Relaxed point defects in HfZr2N3 (P-3m1)

Each is one defect in a periodic cell, named by the atoms that it adds and removes. Nearby atoms may have rearranged, and its site needn't be the most stable one. Unless it was free, the lattice is the bulk crystal's, which may come from another functional.

In in place of one Hf atom (Hf8InN27Zr18), relaxed in r2SCAN:
54
Lattice="9.6825 0 0 -4.8412 8.3853 0 4.8412 2.7951 7.9206" pbc="T T T"
In 0 0 0
Hf 3.243 0 0
Hf 6.439 0 0
Hf -1.622 2.809 0
Hf 1.622 2.809 0
Hf 4.841 2.795 0.011
Hf -3.22 5.576 0
Hf 3.22 5.576 0
N 1.637 0.945 1.279
N 4.841 0.927 1.266
N 8.045 0.945 1.279
N 0 3.722 1.259
N 3.224 3.729 1.266
N 6.459 3.729 1.266
N -1.618 6.524 1.259
N 1.618 6.524 1.259
N 4.841 6.495 1.279
Zr 1.608 4.662 2.643
Zr 8.075 4.662 2.643
Zr 0 7.446 2.643
Zr 3.261 1.883 2.671
Zr 6.422 1.883 2.671
Zr 9.682 1.881 2.669
Zr 4.841 4.62 2.671
Zr 3.212 7.445 2.669
Zr 6.47 7.445 2.669
N 4.841 8.385 3.917
N 1.618 2.788 3.96
N 4.841 2.795 4.003
N 8.065 2.788 3.96
N 0 5.59 3.96
N 3.236 5.59 3.96
N 6.447 5.59 3.96
N -1.618 8.392 3.96
N 1.618 8.392 3.96
Zr 4.841 6.56 5.249
Zr 3.261 9.298 5.249
Zr 6.422 9.298 5.249
Zr 3.212 3.736 5.251
Zr 6.47 3.736 5.251
Zr 9.682 3.734 5.277
Zr 1.608 6.518 5.277
Zr 8.075 6.518 5.277
Zr 0 9.299 5.251
N 4.841 4.686 6.642
N 1.637 10.235 6.642
N 8.045 10.235 6.642
N 8.065 4.656 6.661
N 11.3 4.656 6.661
N 3.224 7.451 6.654
N 6.459 7.451 6.654
N 9.682 7.458 6.661
N 4.841 10.253 6.654
Hf 4.841 8.385 7.909
